Relaxed structures: P21/m HfSe3(001) on Pnma Sn2S3(101)

3 cells of HfSe3(001) on 1 of Sn2S3(101), with [010] along [010]; the film is strained by +3.6% and +0.9% in the plane and −0.5% along its normal. The learned potential PET-MAD placed the film on the substrate, for up to three pairs of terminations. DFT then relaxed up to 6 Å on each side of the interface, with the rest of the substrate held and the rest of the film rigid, and the same atoms of each slab alone.

The interface (18 Hf, 36 S, 54 Se and 24 Sn atoms), relaxed in r2SCAN+rVV10:
132
Lattice="3.7552 0 0 0 16.7054 0 0 0 67.2" pbc="T T F"
Sn 0.948 12.474 7.554
S 2.824 10.968 8.506
S 0.938 5.2 9.741
S 0.945 13.754 9.807
Sn 0.939 7.848 10.003
Sn 2.821 12.241 10.755
S 2.815 2.435 11.359
Sn 2.817 4.97 11.474
S 0.941 10.685 11.645
S 2.816 7.528 11.767
S 0.938 16.43 12.911
S 2.818 13.377 13.013
Sn 0.939 2.226 13.146
S 0.938 4.818 13.278
Sn 0.94 11.828 13.967
Sn 2.816 16.039 14.69
S 2.816 10.333 14.848
S 2.816 2.072 14.907
Sn 0.939 7.505 14.976
S 2.816 6.046 16.12
S 0.939 13.153 16.09
Sn 2.816 11.694 17.234
S 0.939 0.421 17.303
S 0.939 8.866 17.362
Sn 0.939 3.16 17.52
Sn 2.816 7.367 18.256
S 2.816 14.38 18.93
Sn 2.816 0.25 19.04
S 0.939 5.837 19.23
S 2.816 2.745 19.328
S 0.939 11.655 20.442
S 2.816 8.562 20.54
Sn 0.939 14.149 20.729
S 0.939 0.019 20.839
Sn 0.939 7.032 21.513
Sn 2.816 11.24 22.249
S 2.816 5.533 22.407
Sn 0.939 2.705 22.535
S 2.816 13.978 22.466
S 0.939 8.353 23.649
S 2.816 1.246 23.679
Sn 2.816 6.894 24.793
S 0.939 4.067 24.921
S 0.939 12.327 24.862
Sn 0.939 15.065 25.079
Sn 2.817 2.572 25.792
S 2.817 9.575 26.529
Sn 2.817 12.175 26.623
S 0.939 1.016 26.727
S 2.816 14.669 26.873
S 2.817 3.724 28.109
S 0.939 6.887 28.075
Sn 0.94 9.438 28.338
S 0.939 11.967 28.423
Sn 0.94 2.153 28.984
Sn 2.817 6.576 29.841
S 2.818 0.608 29.854
S 2.817 9.222 30.09
S 0.941 3.404 31.21
Sn 2.818 1.857 32.129
Se 0.946 0.002 34.842
Se 0.947 5.594 34.786
Se 0.951 8.796 34.794
Se 0.949 11.151 34.79
Se 0.95 14.351 34.806
Se 0.951 3.238 34.893
Hf 2.827 4.455 36.445
Hf 2.828 9.978 36.401
Hf 2.826 15.517 36.428
Se 2.827 1.631 37.36
Se 2.827 7.204 37.351
Se 2.827 12.759 37.351
Se 0.949 4.427 38.389
Se 0.95 9.98 38.36
Se 0.949 15.544 38.379
Hf 0.949 1.631 39.303
Hf 0.949 7.199 39.303
Hf 0.949 12.768 39.303
Se 2.837 0.464 40.917
Se 2.816 2.802 40.92
Se 2.837 6.033 40.917
Se 2.816 8.37 40.92
Se 2.837 11.601 40.917
Se 2.816 13.939 40.92
Se 0.946 1.291 44.181
Se 0.953 4.521 44.162
Se 0.946 6.859 44.181
Se 0.953 10.09 44.162
Se 0.946 12.428 44.181
Se 0.953 15.658 44.162
Hf 2.827 0.118 45.788
Hf 2.827 5.686 45.788
Hf 2.827 11.255 45.788
Se 2.828 2.906 46.721
Se 2.828 8.474 46.721
Se 2.828 14.043 46.721
Se 0.95 0.121 47.734
Se 0.95 5.689 47.734
Se 0.95 11.258 47.734
Hf 0.949 2.906 48.667
Hf 0.949 8.474 48.667
Hf 0.949 14.043 48.667
Se 2.837 1.739 50.281
Se 2.816 4.077 50.285
Se 2.837 7.308 50.281
Se 2.816 9.645 50.285
Se 2.837 12.876 50.281
Se 2.816 15.214 50.285
Se 0.953 0.228 53.526
Se 0.946 2.566 53.545
Se 0.953 5.796 53.526
Se 0.946 8.134 53.545
Se 0.953 11.365 53.526
Se 0.946 13.703 53.545
Hf 2.827 1.393 55.152
Hf 2.827 6.961 55.152
Hf 2.827 12.53 55.152
Se 2.826 4.182 56.087
Se 2.826 9.751 56.087
Se 2.826 15.319 56.087
Se 0.95 1.399 57.099
Se 0.95 6.967 57.099
Se 0.95 12.536 57.099
Hf 0.947 4.188 58.037
Hf 0.947 9.757 58.037
Hf 0.947 15.325 58.037
Se 2.833 3.011 59.645
Se 2.816 5.364 59.638
Se 2.833 8.58 59.645
Se 2.816 10.932 59.638
Se 2.833 14.148 59.645
Se 2.816 16.501 59.638

The strained slab of P21/m HfSe3(001) alone (18 Hf and 54 Se atoms), relaxed in r2SCAN+rVV10:
72
Lattice="3.7552 0 0 0 16.7054 0 0 0 38.4" pbc="T T F"
Se 0.95 0.017 6.796
Se 0.954 3.228 6.792
Se 0.948 5.585 6.796
Se 0.955 8.796 6.792
Se 0.948 11.153 6.796
Se 0.954 14.365 6.792
Hf 2.829 4.405 8.4
Hf 2.829 9.973 8.4
Hf 2.829 15.542 8.4
Se 2.829 1.62 9.333
Se 2.829 7.188 9.333
Se 2.829 12.757 9.333
Se 0.952 4.403 10.352
Se 0.952 9.972 10.352
Se 0.952 15.54 10.352
Hf 0.952 1.617 11.281
Hf 0.952 7.185 11.281
Hf 0.952 12.754 11.281
Se 2.84 0.45 12.895
Se 2.819 2.788 12.899
Se 2.84 6.019 12.895
Se 2.819 8.356 12.899
Se 2.84 11.587 12.895
Se 2.819 13.925 12.899
Se 0.956 4.507 16.14
Se 0.956 10.076 16.14
Se 0.956 15.644 16.14
Se 0.949 1.277 16.159
Se 0.949 6.845 16.159
Se 0.949 12.414 16.159
Hf 2.83 0.104 17.766
Hf 2.83 5.672 17.766
Hf 2.83 11.241 17.766
Se 2.83 2.892 18.699
Se 2.83 8.46 18.699
Se 2.83 14.028 18.699
Se 0.953 0.107 19.712
Se 0.953 5.675 19.712
Se 0.953 11.244 19.712
Hf 0.952 2.892 20.645
Hf 0.952 8.46 20.645
Hf 0.952 14.029 20.645
Se 2.84 1.725 22.259
Se 2.819 4.063 22.263
Se 2.84 7.293 22.259
Se 2.819 9.631 22.263
Se 2.84 12.862 22.259
Se 2.819 15.2 22.263
Se 0.956 0.214 25.505
Se 0.949 2.552 25.523
Se 0.956 5.782 25.505
Se 0.949 8.12 25.523
Se 0.956 11.351 25.505
Se 0.949 13.689 25.523
Hf 2.83 1.379 27.13
Hf 2.83 6.947 27.13
Hf 2.83 12.516 27.13
Se 2.829 4.168 28.066
Se 2.829 9.736 28.066
Se 2.829 15.305 28.066
Se 0.953 1.385 29.077
Se 0.953 6.953 29.077
Se 0.953 12.521 29.077
Hf 0.949 4.174 30.015
Hf 0.949 9.742 30.015
Hf 0.949 15.311 30.015
Se 2.835 2.997 31.623
Se 2.818 5.35 31.616
Se 2.835 8.566 31.623
Se 2.818 10.918 31.616
Se 2.835 14.134 31.623
Se 2.818 16.486 31.616
